Relaxed structures from a DFT study of SiH2N(CH3)2 adsorbed on Si-terminated ZrSi2(021) (axes c < a < b)

They can include metastable forms and reference structures, such as a clean host or a free molecule. Learned potentials proposed many of the starting structures, and made any amorphous part.

A slab (C2H8NSi37Zr18), relaxed in rev-vdW-DF2 with the first 30 atoms held:
66
Lattice="9.9472 0 0 -3.7619 9.2084 0 0 0 25" pbc="T T F"
Si 2.498 0.55 6
Si 4.559 3.619 6
Si 6.621 6.689 6
Si 7.399 1.712 6.352
Si -0.487 4.781 6.352
Si 1.575 7.851 6.352
Zr 9.669 0.187 7.045
Zr 1.783 3.256 7.045
Zr 3.845 6.326 7.045
Zr 4.782 1.242 7.301
Zr 6.844 4.311 7.301
Zr -1.041 7.381 7.301
Si -0.833 2.787 7.994
Si 1.229 5.856 7.994
Si 3.291 8.926 7.994
Si 2.007 0.879 8.345
Si 4.068 3.949 8.345
Si 6.13 7.018 8.345
Si 5.917 2.707 9.291
Si -1.969 5.777 9.291
Si 0.093 8.846 9.291
Si 8.756 0.8 9.642
Si 0.871 3.869 9.642
Si 2.932 6.939 9.642
Zr 3.141 2.345 10.335
Zr 5.202 5.414 10.335
Zr -2.683 8.484 10.335
Zr 6.14 0.33 10.591
Zr 8.202 3.4 10.591
Zr 0.316 6.469 10.591
Si 0.516 1.891 11.274
Si 2.568 4.948 11.275
Si 4.629 8.025 11.284
Si -2.461 6.108 11.641
Si 5.4 3.043 11.66
Si -0.413 9.196 11.66
Si 7.238 1.813 12.583
Si -0.644 4.888 12.591
Si 1.422 7.962 12.587
Si 2.275 2.93 13.005
Si 4.314 5.986 13.015
Si -3.55 9.091 13.015
Zr 4.57 1.385 13.649
Zr 6.637 4.437 13.617
Zr -1.235 7.526 13.621
Zr -0.384 2.489 13.858
Zr 1.676 5.554 13.864
Zr 3.721 8.64 13.888
Si 6.048 7.073 14.399
Si 1.842 1.015 14.537
Si 3.878 4.051 14.55
Si 7.03 1.992 14.914
Si -0.861 5.031 14.928
Si 1.183 8.084 14.922
H 3.818 8.567 16.072
Si 5.041 7.675 16.425
H 4.466 6.454 17.071
H 0.29 1.48 17.361
H 8.493 1.123 17.492
N 5.972 8.627 17.511
H -1.847 8.687 17.451
H -2.557 7.071 17.709
C 9.49 0.813 17.835
C -2.674 8.14 17.946
H 9.541 0.965 18.929
H -2.561 8.261 19.038

A slab (C2H8NSi37Zr18), relaxed in rev-vdW-DF2 with the first 30 atoms held:
66
Lattice="9.9472 0 0 -3.7619 9.2084 0 0 0 25" pbc="T T F"
Si 2.498 0.55 6
Si 4.559 3.619 6
Si 6.621 6.689 6
Si 7.399 1.712 6.352
Si -0.487 4.781 6.352
Si 1.575 7.851 6.352
Zr 9.669 0.187 7.045
Zr 1.783 3.256 7.045
Zr 3.845 6.326 7.045
Zr 4.782 1.242 7.301
Zr 6.844 4.311 7.301
Zr -1.041 7.381 7.301
Si -0.833 2.787 7.994
Si 1.229 5.856 7.994
Si 3.291 8.926 7.994
Si 2.007 0.879 8.345
Si 4.068 3.949 8.345
Si 6.13 7.018 8.345
Si 5.917 2.707 9.291
Si -1.969 5.777 9.291
Si 0.093 8.846 9.291
Si 8.756 0.8 9.642
Si 0.871 3.869 9.642
Si 2.932 6.939 9.642
Zr 3.141 2.345 10.335
Zr 5.202 5.414 10.335
Zr -2.683 8.484 10.335
Zr 6.14 0.33 10.591
Zr 8.202 3.4 10.591
Zr 0.316 6.469 10.591
Si 0.501 1.891 11.321
Si 2.574 4.955 11.276
Si 4.631 8.015 11.272
Si -2.482 6.107 11.649
Si -0.394 9.178 11.63
Si 5.421 3.049 11.653
Si 7.279 1.82 12.578
Si -0.641 4.867 12.58
Si 1.419 7.959 12.588
Si 2.266 2.958 13.049
Si 4.331 5.997 12.985
Si -3.578 9.072 13.015
Zr 4.593 1.388 13.605
Zr 6.633 4.45 13.634
Zr -1.251 7.511 13.581
Zr 1.678 5.571 13.852
Zr 3.733 8.616 13.857
Zr -0.395 2.524 14.028
Si 1.937 0.891 14.387
Si 3.924 4.093 14.531
Si 5.938 7.099 14.519
Si 6.993 1.94 14.897
Si -0.882 5.11 14.893
Si 1.191 8.112 14.926
Si 1.051 0.919 16.534
H 1.925 3.62 16.466
N 0.14 2.463 16.68
H 6.234 9.041 16.741
C 1.063 3.525 17.144
H 0.546 4.497 17.167
H 8.296 1.555 17.378
H 8.354 3.333 17.538
H 2.068 0.869 17.642
C 8.946 2.406 17.616
H 1.438 3.296 18.16
H -0.648 2.305 18.66

A slab (C2H8NSi37Zr18), relaxed in rev-vdW-DF2 with the first 30 atoms held:
66
Lattice="9.9472 0 0 -3.7619 9.2084 0 0 0 25" pbc="T T F"
Si 2.498 0.55 6
Si 4.559 3.619 6
Si 6.621 6.689 6
Si 7.399 1.712 6.352
Si -0.487 4.781 6.352
Si 1.575 7.851 6.352
Zr 9.669 0.187 7.045
Zr 1.783 3.256 7.045
Zr 3.845 6.326 7.045
Zr 4.782 1.242 7.301
Zr 6.844 4.311 7.301
Zr -1.041 7.381 7.301
Si -0.833 2.787 7.994
Si 1.229 5.856 7.994
Si 3.291 8.926 7.994
Si 2.007 0.879 8.345
Si 4.068 3.949 8.345
Si 6.13 7.018 8.345
Si 5.917 2.707 9.291
Si -1.969 5.777 9.291
Si 0.093 8.846 9.291
Si 8.756 0.8 9.642
Si 0.871 3.869 9.642
Si 2.932 6.939 9.642
Zr 3.141 2.345 10.335
Zr 5.202 5.414 10.335
Zr -2.683 8.484 10.335
Zr 6.14 0.33 10.591
Zr 8.202 3.4 10.591
Zr 0.316 6.469 10.591
Si 0.505 1.893 11.274
Si 2.574 4.95 11.278
Si 4.64 8.025 11.277
Si -2.466 6.111 11.645
Si 5.409 3.045 11.653
Si -0.419 9.194 11.652
Si 7.216 1.828 12.592
Si -0.653 4.9 12.579
Si 1.406 7.964 12.563
Si 2.183 2.886 12.972
Si 4.289 5.998 12.979
Si -3.553 9.163 12.996
Zr 4.529 1.393 13.645
Zr -1.267 7.552 13.628
Zr 6.654 4.447 13.672
Zr 1.662 5.581 13.807
Zr 3.704 8.632 13.773
Zr -0.415 2.502 13.86
Si 5.999 7.114 14.392
Si 3.894 4.083 14.487
Si 1.805 1.013 14.564
Si 7.002 1.904 14.934
Si -0.807 5.054 14.916
Si 1.179 8.11 14.886
H 6.796 4.576 15.749
Si 5.304 4.894 16.135
N 5.59 6.743 16.329
H 3.531 7.288 16.27
H -2.294 6.486 16.809
H 4.651 8.582 16.839
C 4.432 7.501 16.866
C 6.773 7.018 17.194
H -2.965 8.1 17.184
H 5.296 4.376 17.544
H 4.233 7.204 17.91
H 6.561 6.691 18.225

A slab (C2H8NSi37Zr18), relaxed in rev-vdW-DF2 with the first 30 atoms held:
66
Lattice="9.9472 0 0 -3.7619 9.2084 0 0 0 25" pbc="T T F"
Si 2.498 0.55 6
Si 4.559 3.619 6
Si 6.621 6.689 6
Si 7.399 1.712 6.352
Si -0.487 4.781 6.352
Si 1.575 7.851 6.352
Zr 9.669 0.187 7.045
Zr 1.783 3.256 7.045
Zr 3.845 6.326 7.045
Zr 4.782 1.242 7.301
Zr 6.844 4.311 7.301
Zr -1.041 7.381 7.301
Si -0.833 2.787 7.994
Si 1.229 5.856 7.994
Si 3.291 8.926 7.994
Si 2.007 0.879 8.345
Si 4.068 3.949 8.345
Si 6.13 7.018 8.345
Si 5.917 2.707 9.291
Si -1.969 5.777 9.291
Si 0.093 8.846 9.291
Si 8.756 0.8 9.642
Si 0.871 3.869 9.642
Si 2.932 6.939 9.642
Zr 3.141 2.345 10.335
Zr 5.202 5.414 10.335
Zr -2.683 8.484 10.335
Zr 6.14 0.33 10.591
Zr 8.202 3.4 10.591
Zr 0.316 6.469 10.591
Si 0.507 1.884 11.285
Si 2.566 4.948 11.273
Si 4.633 8.032 11.267
Si 5.422 3.024 11.638
Si -2.451 6.119 11.636
Si -0.416 9.186 11.66
Si 7.244 1.802 12.577
Si -0.639 4.896 12.584
Si 1.421 7.957 12.566
Si 2.218 2.905 13.042
Si 4.313 6.028 12.963
Si -3.546 9.133 13.023
Zr 4.554 1.377 13.643
Zr 6.673 4.43 13.568
Zr -1.255 7.544 13.648
Zr 1.657 5.575 13.784
Zr 3.725 8.622 13.808
Zr -0.399 2.5 13.861
Si 4.038 4.064 14.383
Si 6 7.019 14.417
Si 1.825 1.01 14.579
Si 7.031 1.943 14.914
Si -0.871 5.05 14.922
Si 1.205 8.105 14.895
H 2.146 5.75 16.192
N 4.001 4.676 16.289
Si 5.008 6.305 16.415
H 2.001 3.958 16.496
C 2.583 4.869 16.708
H 5.652 3.479 16.915
H 4.054 2.692 17.058
H 3.993 7.178 17.092
C 4.601 3.64 17.184
H 6.013 5.95 17.469
H 2.521 5.101 17.785
H 4.532 3.975 18.231

A slab (C2H8NSi37Zr18), relaxed in rev-vdW-DF2 with the first 30 atoms held:
66
Lattice="9.9472 0 0 -3.7619 9.2084 0 0 0 25" pbc="T T F"
Si 2.498 0.55 6
Si 4.559 3.619 6
Si 6.621 6.689 6
Si 7.399 1.712 6.352
Si -0.487 4.781 6.352
Si 1.575 7.851 6.352
Zr 9.669 0.187 7.045
Zr 1.783 3.256 7.045
Zr 3.845 6.326 7.045
Zr 4.782 1.242 7.301
Zr 6.844 4.311 7.301
Zr -1.041 7.381 7.301
Si -0.833 2.787 7.994
Si 1.229 5.856 7.994
Si 3.291 8.926 7.994
Si 2.007 0.879 8.345
Si 4.068 3.949 8.345
Si 6.13 7.018 8.345
Si 5.917 2.707 9.291
Si -1.969 5.777 9.291
Si 0.093 8.846 9.291
Si 8.756 0.8 9.642
Si 0.871 3.869 9.642
Si 2.932 6.939 9.642
Zr 3.141 2.345 10.335
Zr 5.202 5.414 10.335
Zr -2.683 8.484 10.335
Zr 6.14 0.33 10.591
Zr 8.202 3.4 10.591
Zr 0.316 6.469 10.591
Si 0.52 1.901 11.285
Si 2.575 4.949 11.277
Si 4.631 8.038 11.277
Si 5.419 3.022 11.648
Si -2.45 6.109 11.629
Si -0.404 9.206 11.657
Si 7.241 1.784 12.595
Si -0.639 4.888 12.573
Si 1.427 7.973 12.576
Si 2.195 2.922 12.995
Si 4.318 6.014 12.963
Si -3.537 9.13 13.025
Zr 6.667 4.417 13.579
Zr -1.232 7.551 13.603
Zr 4.541 1.408 13.685
Zr 1.645 5.576 13.778
Zr -0.402 2.501 13.867
Zr 3.726 8.586 13.882
Si 6.113 7.036 14.313
Si 3.985 4.17 14.511
Si 1.838 1.049 14.57
Si 7.036 1.937 14.937
Si -0.863 5.055 14.911
Si 1.144 8.101 14.897
H 3.586 7.792 16.053
Si 4.83 6.887 16.186
N 4.17 5.134 16.376
H 2.122 5.742 16.508
H 6.143 4.418 16.767
H 2.467 4.087 17.115
C 2.846 5.119 17.061
H 4.832 3.305 17.236
C 5.137 4.362 17.209
H 5.329 7.178 17.569
H 2.939 5.531 18.081
H 5.165 4.767 18.234
